Relaxed crystal structures

Hf3O5(TeO3) (P-3), relaxed in r2SCAN:
{"group": "P-3", "cell": {"a": 6.379, "c": 9.218}, "sites": [["Hf", "6g", 0.3337, 0.044, 0.1466], ["Te", "2d", "1/3", "2/3", 0.4571], ["O", "6g", 0.3564, 0.9307, 0.3533], ["O", "6g", 0.3168, 0.3782, 0.0834], ["O", "2d", "2/3", "1/3", 0.195], ["O", "2c", 0, 0, 0.2045]]}

Hf3O5F2 (P-1), relaxed in r2SCAN:
{"group": "P-1", "cell": {"a": 6.508, "b": 6.377, "c": 6.906, "alpha": 78.26, "beta": 109.12, "gamma": 120.54}, "sites": [["Hf", "2i", 0.3903, 0.0337, 0.2282], ["Hf", "2i", 0.0043, 0.2704, 0.196], ["Hf", "2i", 0.7674, 0.649, 0.195], ["O", "2i", 0.3585, 0.3865, 0.1292], ["O", "2i", 0.6694, 0.9338, 0.0912], ["O", "2i", 0.0861, 0.6718, 0.1227], ["O", "2i", 0.7485, 0.309, 0.2691], ["O", "2i", 0.0775, -0.02, 0.2849], ["F", "2i", 0.4988, 0.1715, 0.5467], ["F", "2i", 0.2147, 0.3733, 0.4955]]}

Hf4O7(TeO3) (P21), relaxed in r2SCAN:
{"group": "P2_1", "cell": {"a": 13.271, "b": 5.219, "c": 5.341, "beta": 89.38}, "sites": [["Hf", "2a", 0.1037, 0.042, 0.9099], ["Hf", "2a", 0.1051, 0.4584, 0.4161], ["Hf", "2a", 0.2725, 0.9565, 0.4151], ["Hf", "2a", 0.2746, 0.5396, 0.934], ["Te", "2a", 0.4696, 0.0511, 0.7468], ["O", "2a", 0.0275, 0.331, 0.0868], ["O", "2a", 0.0262, 0.165, 0.5815], ["O", "2a", 0.1649, 0.7596, 0.1536], ["O", "2a", 0.1709, 0.7443, 0.6512], ["O", "2a", 0.2118, 0.2436, 0.1818], ["O", "2a", 0.2074, 0.2614, 0.6829], ["O", "2a", 0.3478, 0.679, 0.2464], ["O", "2a", 0.3454, 0.8468, 0.7599], ["O", "2a", 0.4056, 0.3398, 0.8887], ["O", "2a", 0.4217, 0.1356, 0.4243]]}

Hf4O7(CO3) (P21), relaxed in r2SCAN:
{"group": "P2_1", "cell": {"a": 12.732, "b": 5.239, "c": 5.274, "beta": 98.93}, "sites": [["Hf", "2a", 0.1082, 0.047, 0.9528], ["Hf", "2a", 0.1123, 0.4619, 0.4612], ["Hf", "2a", 0.2806, 0.9529, 0.5281], ["Hf", "2a", 0.293, 0.542, 0.0615], ["C", "2a", 0.4637, 0.9391, 0.8207], ["O", "2a", 0.0314, 0.3441, 0.0935], ["O", "2a", 0.0295, 0.1586, 0.5807], ["O", "2a", 0.1673, 0.764, 0.2203], ["O", "2a", 0.1824, 0.7451, 0.7365], ["O", "2a", 0.2237, 0.2401, 0.2621], ["O", "2a", 0.2212, 0.261, 0.7699], ["O", "2a", 0.3492, 0.6517, 0.4096], ["O", "2a", 0.3781, 0.8475, 0.9065], ["O", "2a", 0.4448, 0.376, 0.0694], ["O", "2a", 0.4413, 0.0809, 0.626]]}

Hf2O3(OH)2 (P21/c), relaxed in r2SCAN:
{"group": "P2_1/c", "cell": {"a": 12.842, "b": 5.265, "c": 5.237, "beta": 97.84}, "sites": [["Hf", "4e", 0.109, 0.039, 0.2018], ["Hf", "4e", 0.2852, 0.9655, 0.775], ["O", "4e", 0.0297, 0.3457, 0.3308], ["O", "4e", 0.1774, 0.76, 0.4756], ["O", "4e", 0.2171, 0.2408, 0.5014], ["O", "4e", 0.358, 0.643, 0.655], ["O", "4e", 0.4267, 0.3666, 0.2699], ["H", "4e", 0.4339, 0.6145, 0.7005], ["H", "4e", 0.4403, 0.2631, 0.4256]]}

Pb2Hf4O11 (P-1), relaxed in r2SCAN:
{"group": "P-1", "cell": {"a": 16.815, "b": 5.256, "c": 5.291, "alpha": 90.11, "beta": 106.08, "gamma": 90.4}, "sites": [["Hf", "2i", 0.0851, 0.0423, 0.2424], ["Hf", "2i", 0.0861, 0.4622, 0.7418], ["Hf", "2i", 0.2229, 0.9661, 0.8809], ["Hf", "2i", 0.224, 0.5442, 0.3834], ["Pb", "2i", 0.3994, 0.0526, 0.376], ["Pb", "2i", 0.3982, 0.5158, 0.9037], ["O", "2i", 0.0228, 0.3413, 0.3474], ["O", "2i", 0.0241, 0.1594, 0.8483], ["O", "2i", 0.1345, 0.7597, 0.5262], ["O", "2i", 0.1387, 0.7457, 1.0348], ["O", "2i", 0.1713, 0.2391, 0.5871], ["O", "2i", 0.1728, 0.2647, 0.0906], ["O", "2i", 0.273, 0.6484, 0.7784], ["O", "2i", 0.2832, 0.8515, 0.286], ["O", "2i", 0.3442, 0.38, 0.4809], ["O", "2i", 0.3419, 0.12, 0.9663], ["O", "2i", 0.4782, 0.8192, 0.6585]]}

Hf4O7(CO3) (P-1), relaxed in r2SCAN:
{"group": "P-1", "cell": {"a": 5.058, "b": 5.26, "c": 13.227, "alpha": 99.15, "beta": 82.18, "gamma": 90.02}, "sites": [["Hf", "2i", 0.2143, 0.4972, 0.0843], ["Hf", "2i", 0.6429, 0.003, 0.1127], ["Hf", "2i", 0.0704, 0.163, 0.2724], ["Hf", "2i", 0.5229, 0.663, 0.3126], ["C", "2i", 0.2893, 0.2074, 0.4505], ["O", "2i", 0.5508, 0.2417, 0.0047], ["O", "2i", 0.8609, 0.6609, 0.0719], ["O", "2i", 0.008, 0.1696, 0.1167], ["O", "2i", 0.3124, 0.8158, 0.1956], ["O", "2i", 0.4124, 0.3445, 0.2031], ["O", "2i", 0.7281, 0.9708, 0.268], ["O", "2i", 0.8667, 0.4917, 0.2938], ["O", "2i", 0.2132, 0.9898, 0.3997], ["O", "2i", 0.2609, 0.4026, 0.4029], ["O", "2i", 0.6266, 0.7762, 0.4658]]}

Hf6O11(CO3) (P-1), relaxed in r2SCAN:
{"group": "P-1", "cell": {"a": 5.077, "b": 5.238, "c": 18.339, "alpha": 96.44, "beta": 87.48, "gamma": 90.05}, "sites": [["Hf", "2i", 0.2332, 0.0652, 0.0593], ["Hf", "2i", 0.6653, 0.5717, 0.0823], ["Hf", "2i", 0.1327, 0.5402, 0.2011], ["Hf", "2i", 0.5616, 0.0452, 0.2233], ["Hf", "2i", 0.0259, 0.1869, 0.3367], ["Hf", "2i", 0.4865, 0.6816, 0.3662], ["C", "2i", 0.2819, 0.2075, 0.4642], ["O", "2i", 0.5503, 0.2615, 0.0046], ["O", "2i", 0.8855, 0.8718, 0.0488], ["O", "2i", 0.0153, 0.3921, 0.092], ["O", "2i", 0.3481, 0.8129, 0.1374], ["O", "2i", 0.4488, 0.2963, 0.1462], ["O", "2i", 0.7818, 0.717, 0.1908], ["O", "2i", 0.9235, 0.2203, 0.2276], ["O", "2i", 0.2517, 0.8478, 0.2807], ["O", "2i", 0.3518, 0.3763, 0.2876], ["O", "2i", 0.6863, 0.988, 0.3323], ["O", "2i", 0.8216, 0.5071, 0.3563], ["O", "2i", 0.1972, -0.0044, 0.4267], ["O", "2i", 0.2505, 0.4096, 0.4301], ["O", "2i", 0.6264, 0.7885, 0.4748]]}

Hf6O11(CO3) (P-1), relaxed in PBEsol:
{"group": "P-1", "cell": {"a": 5.062, "b": 5.228, "c": 18.3, "alpha": 96.46, "beta": 87.73, "gamma": 90.01}, "sites": [["Hf", "2i", 0.2344, 0.0662, 0.0591], ["Hf", "2i", 0.6651, 0.5728, 0.0821], ["Hf", "2i", 0.135, 0.5394, 0.2007], ["Hf", "2i", 0.5628, 0.0443, 0.2229], ["Hf", "2i", 0.0291, 0.1879, 0.3359], ["Hf", "2i", 0.4879, 0.6826, 0.3655], ["C", "2i", 0.2841, 0.2073, 0.4639], ["O", "2i", 0.5511, 0.2616, 0.0044], ["O", "2i", 0.8853, 0.8731, 0.0489], ["O", "2i", 0.0166, 0.3934, 0.0915], ["O", "2i", 0.3482, 0.8132, 0.1373], ["O", "2i", 0.4509, 0.2962, 0.1458], ["O", "2i", 0.7829, 0.7163, 0.1906], ["O", "2i", 0.9258, 0.2193, 0.2268], ["O", "2i", 0.2535, 0.8477, 0.2803], ["O", "2i", 0.3551, 0.3769, 0.2869], ["O", "2i", 0.6886, 0.9891, 0.3318], ["O", "2i", 0.8251, 0.509, 0.3557], ["O", "2i", 0.1995, -0.0055, 0.4259], ["O", "2i", 0.2546, 0.4099, 0.4292], ["O", "2i", 0.6273, 0.7883, 0.4742]]}

Hf7O13(CO3) (P21), relaxed in r2SCAN:
{"group": "P2_1", "cell": {"a": 5.077, "b": 5.236, "c": 20.632, "beta": 88.04}, "sites": [["Hf", "2a", 0.715, 0.958, 0.0104], ["Hf", "2a", 0.1856, 0.0411, 0.1151], ["Hf", "2a", 0.6188, 0.5378, 0.1354], ["Hf", "2a", 0.0899, 0.4599, 0.2407], ["Hf", "2a", 0.5241, 0.9587, 0.259], ["Hf", "2a", -0.0054, 0.0527, 0.3587], ["Hf", "2a", 0.4609, 0.5356, 0.3838], ["C", "2a", 0.272, 0.0365, 0.4687], ["O", "2a", 0.401, 0.7393, 0.0584], ["O", "2a", 0.0619, 0.1497, 0.0202], ["O", "2a", 0.5015, 0.2588, 0.0668], ["O", "2a", 0.8382, 0.8509, 0.1059], ["O", "2a", 0.9702, 0.356, 0.1442], ["O", "2a", 0.3046, 0.7572, 0.1841], ["O", "2a", 0.4065, 0.2373, 0.1914], ["O", "2a", 0.7381, 0.6377, 0.2319], ["O", "2a", 0.8916, 0.1202, 0.2615], ["O", "2a", 0.2195, 0.7377, 0.3106], ["O", "2a", 0.3199, 0.2623, 0.3154], ["O", "2a", 0.6508, 0.8666, 0.3579], ["O", "2a", 0.8008, 0.3805, 0.3685], ["O", "2a", 0.1857, 0.8318, 0.4394], ["O", "2a", 0.2056, 0.2467, 0.4392], ["O", "2a", 0.5995, 0.5351, 0.4818]]}

Hf6O11F2 (P-1), relaxed in r2SCAN:
{"group": "P-1", "cell": {"a": 5.052, "b": 5.239, "c": 16.65, "alpha": 93.21, "beta": 90.29, "gamma": 89.4}, "sites": [["Hf", "2i", 0.2433, 0.0538, 0.0652], ["Hf", "2i", 0.6776, 0.5574, 0.0905], ["Hf", "2i", 0.1678, 0.4996, 0.2219], ["Hf", "2i", 0.6012, 0.0034, 0.2459], ["Hf", "2i", 0.0814, 0.1224, 0.3757], ["Hf", "2i", 0.5419, 0.6149, 0.3993], ["O", "2i", 0.5501, 0.2608, 0.0061], ["O", "2i", 0.8962, 0.858, 0.0527], ["O", "2i", 0.0281, 0.3693, 0.1033], ["O", "2i", 0.3709, 0.787, 0.15], ["O", "2i", 0.4757, 0.2695, 0.1619], ["O", "2i", 0.8165, 0.6846, 0.2092], ["O", "2i", -0.0398, 0.1841, 0.2554], ["O", "2i", 0.3036, 0.7946, 0.3055], ["O", "2i", 0.3988, 0.3201, 0.3187], ["O", "2i", 0.7442, 0.9212, 0.3653], ["O", "2i", 0.8824, 0.4369, 0.3994], ["F", "2i", 0.2333, 0.8612, 0.4568], ["F", "2i", 0.647, 0.6705, 0.5279]]}

Hf5O9F2 (P21), relaxed in r2SCAN:
{"group": "P2_1", "cell": {"a": 5.082, "b": 5.194, "c": 14.165, "beta": 89.35}, "sites": [["Hf", "2a", 0.7173, 0.5428, 0.015], ["Hf", "2a", 0.1967, 0.4614, 0.1694], ["Hf", "2a", 0.6268, 0.9585, 0.1984], ["Hf", "2a", 0.0979, 0.0549, 0.3516], ["Hf", "2a", 0.5572, 0.541, 0.3824], ["O", "2a", 0.0609, 0.3454, 0.0317], ["O", "2a", 0.4072, 0.7597, 0.0834], ["O", "2a", 0.5058, 0.2426, 0.1006], ["O", "2a", 0.8516, 0.6562, 0.1524], ["O", "2a", 0.9797, 0.1491, 0.2134], ["O", "2a", 0.3271, 0.7418, 0.2661], ["O", "2a", 0.4188, 0.2643, 0.2865], ["O", "2a", 0.7639, 0.8463, 0.3368], ["O", "2a", 0.8888, 0.355, 0.3875], ["F", "2a", 0.2321, 0.7548, 0.4382], ["F", "2a", 0.3548, 0.2215, 0.4694]]}

Hf8O15F2 (P-1), relaxed in r2SCAN:
{"group": "P-1", "cell": {"a": 5.069, "b": 5.225, "c": 21.896, "alpha": 92.47, "beta": 92.56, "gamma": 89.54}, "sites": [["Hf", "2i", 0.2527, 0.467, 0.0498], ["Hf", "2i", 0.6891, 0.9712, 0.0694], ["Hf", "2i", 0.1921, 0.073, 0.1687], ["Hf", "2i", 0.6297, 0.5753, 0.1881], ["Hf", "2i", 0.1356, 0.5119, 0.2879], ["Hf", "2i", 0.5719, 0.0145, 0.3064], ["Hf", "2i", 0.0681, 0.1283, 0.4051], ["Hf", "2i", 0.532, 0.619, 0.4233], ["O", "2i", 0.5521, 0.2415, 0.0047], ["O", "2i", 0.9056, 0.6641, 0.0389], ["O", "2i", 0.0352, 0.1713, 0.08], ["O", "2i", 0.3907, 0.7617, 0.1141], ["O", "2i", 0.4915, 0.2819, 0.1237], ["O", "2i", 0.8455, 0.8741, 0.1586], ["O", "2i", 0.9796, 0.384, 0.1984], ["O", "2i", 0.3309, 0.8016, 0.233], ["O", "2i", 0.4355, 0.2845, 0.2425], ["O", "2i", 0.7843, 0.6996, 0.278], ["O", "2i", 0.9306, 0.1971, 0.3141], ["O", "2i", 0.2822, 0.8037, 0.3515], ["O", "2i", 0.3782, 0.3282, 0.3619], ["O", "2i", 0.7306, 0.9256, 0.3971], ["O", "2i", 0.8704, 0.4397, 0.4241], ["F", "2i", 0.2308, 0.8625, 0.4665], ["F", "2i", 0.65, 0.6695, 0.5214]]}

Hf8O15F2 (P-1), relaxed in r2SCAN:
{"group": "P-1", "cell": {"a": 5.103, "b": 5.209, "c": 21.663, "alpha": 92.84, "beta": 93.41, "gamma": 90.62}, "sites": [["Hf", "2i", 0.2536, 0.4687, 0.05], ["Hf", "2i", 0.6917, 0.9726, 0.0702], ["Hf", "2i", 0.2022, 0.0765, 0.1705], ["Hf", "2i", 0.6397, 0.5796, 0.1908], ["Hf", "2i", 0.1475, 0.5185, 0.2898], ["Hf", "2i", 0.5871, 0.0234, 0.3111], ["Hf", "2i", 0.0986, 0.1227, 0.4093], ["Hf", "2i", 0.5199, 0.6296, 0.4329], ["O", "2i", 0.5494, 0.2423, 0.0048], ["O", "2i", 0.9098, 0.6677, 0.0391], ["O", "2i", 0.0374, 0.1759, 0.0815], ["O", "2i", 0.3949, 0.7653, 0.1159], ["O", "2i", 0.4985, 0.2848, 0.1247], ["O", "2i", 0.8552, 0.8746, 0.1597], ["O", "2i", 0.9855, 0.3844, 0.201], ["O", "2i", 0.3436, 0.8059, 0.2364], ["O", "2i", 0.444, 0.2891, 0.2444], ["O", "2i", 0.7993, 0.711, 0.2809], ["O", "2i", 0.9375, 0.2135, 0.3193], ["O", "2i", 0.2839, 0.8211, 0.3576], ["O", "2i", 0.3916, 0.3429, 0.3625], ["O", "2i", 0.7416, 0.935, 0.4025], ["O", "2i", 0.6659, 0.6733, 0.5231], ["F", "2i", 0.2075, 0.84, 0.4711], ["F", "2i", 0.8743, 0.4503, 0.4239]]}

Hf8O15F2 (C2/c), relaxed in r2SCAN:
{"group": "C2/c", "cell": {"a": 42.458, "b": 5.216, "c": 5.255, "beta": 97.27}, "sites": [["Hf", "8f", 0.283, 0.291, 0.1991], ["Hf", "8f", 0.3365, 0.21, 0.7676], ["Hf", "8f", 0.4024, 0.2852, 0.168], ["Hf", "8f", 0.456, 0.2249, 0.7448], ["O", "8f", 0.2588, 0.5908, 0.3352], ["O", "8f", 0.3035, 0.0089, 0.4651], ["O", "8f", 0.3161, 0.4914, 0.5011], ["O", "8f", 0.3604, 0.9062, 0.6346], ["O", "8f", 0.3787, 0.5939, 0.3004], ["O", "8f", 0.4226, 0.0134, 0.4381], ["O", "8f", 0.4358, 0.491, 0.469], ["O", "4e", 0.5, 0.3296, 0.75], ["F", "8f", 0.4728, 0.8681, 0.645]]}
